Relaxed structures from a DFT study of the aqueous cleavage of the Ge-S bond of Ge(OH)3-SGeH3 (a cluster model of sulfur-passivated germanium) by acid hydrolysis with H3O⁺; 3 further explicit waters

They can include metastable forms and fragments. Learned potentials proposed many of the starting structures.

The reactants' complex (2 Ge, 15 H, 7 O and 1 S atoms, charge +1, singlet), relaxed in B3LYP-D4 in a continuum of water:
25
pbc="F F F"
O 0.193 -1.457 0.433
Ge 0.895 0.061 1.066
O 1.197 1.034 -0.403
O -0.447 0.892 1.9
S 2.627 -0.184 2.392
Ge 4.033 -1.35 1
O -2.641 0.549 -1.492
O -2.555 2.04 0.587
O -2.336 -1.799 -0.516
O -0.389 1.003 -2.621
H 0.853 -2.102 0.127
H 1.701 1.849 -0.239
H -0.717 0.472 2.734
H 3.196 -2.439 0.318
H 5.071 -1.909 1.978
H 4.631 -0.356 -0.003
H -2.576 -0.403 -1.104
H -1.757 0.715 -1.993
H -2.635 1.186 -0.683
H -1.779 1.683 1.086
H -2.336 2.964 0.391
H -1.434 -1.732 -0.116
H -2.936 -1.997 0.221
H 0.241 0.996 -1.858
H -0.099 0.285 -3.206

The products' complex (2 Ge, 15 H, 7 O and 1 S atoms, charge +1, singlet), relaxed in B3LYP-D4 in a continuum of water:
25
pbc="F F F"
O 1.208 -0.548 -0.438
Ge 0.154 -1.4 0.718
O 0.979 -1.85 2.215
O -1.265 -0.442 1.199
S 2.659 2.167 0.614
Ge 0.881 2.648 1.959
O -0.417 -2.748 -0.284
O -2.061 1.289 -0.83
O -1.288 -2.048 -2.821
O -0.343 0.28 -2.415
H 1.704 0.209 -0.041
H 1.832 -2.291 2.058
H -1.11 0.066 2.015
H -0.235 2.994 0.967
H 0.565 1.394 2.784
H 1.259 3.839 2.851
H -0.827 -2.559 -3.505
H 3.445 1.69 1.604
H -1.022 -3.344 0.189
H -1.855 0.733 -0.041
H -1.831 2.195 -0.568
H -0.744 -0.636 -2.683
H -0.999 -2.432 -1.959
H 0.372 0.038 -1.75
H -1.063 0.754 -1.838

An intermediate (2 Ge, 15 H, 7 O and 1 S atoms, charge +1, singlet), relaxed in B3LYP-D4 in a continuum of water:
25
pbc="F F F"
O -0.779 0.78 -0.817
Ge 0.262 1.259 0.558
O -1.322 1.545 1.718
O 0.602 2.991 0.813
S 1.084 -0.275 1.918
Ge 1.739 -1.921 0.474
O -2.915 -0.399 2.051
O -2.317 -1.485 -0.336
O 0.98 -0.078 -2.829
O 1.922 1.278 -0.782
H 1.79 0.725 -1.604
H -1.849 2.333 1.498
H 1.351 3.278 0.266
H 1.888 -3.12 1.417
H 0.633 -2.119 -0.568
H 3.071 -1.511 -0.166
H -0.277 0.5 -1.615
H -2.64 -0.959 2.793
H -2.749 -0.934 1.228
H -1.693 -2.226 -0.289
H -1.759 -0.705 -0.562
H 1.047 0.26 -3.736
H 1.111 -1.038 -2.889
H -1.977 0.754 1.874
H 2.797 1.067 -0.415

An intermediate (2 Ge, 15 H, 7 O and 1 S atoms, charge +1, singlet), relaxed in B3LYP-D4 in a continuum of water:
25
pbc="F F F"
O -2.338 0.543 -1.409
Ge -1.14 0.177 -0.145
O -1.634 -0.874 1.202
O 0.393 1.059 -0.098
S -1.974 2.378 1.158
Ge -0.538 2.456 2.969
O 0.754 -0.797 -3.254
O 2.464 -0.402 -1.136
O -0.594 -1.372 -1.142
O 1.358 -2.689 0.039
H -2.724 1.431 -1.352
H -1.727 -0.418 2.054
H 1.151 0.542 -0.478
H -1.306 3.239 4.036
H 0.671 3.199 2.401
H -0.249 1.004 3.359
H 0.471 0.015 -3.702
H 1.538 -0.543 -2.715
H -3.045 1.885 1.821
H 2.328 -1.261 -0.681
H 3.384 -0.145 -0.972
H 0.081 -1.943 -0.658
H -0.16 -1.144 -2.042
H 1.302 -2.745 1.007
H 1.534 -3.596 -0.262
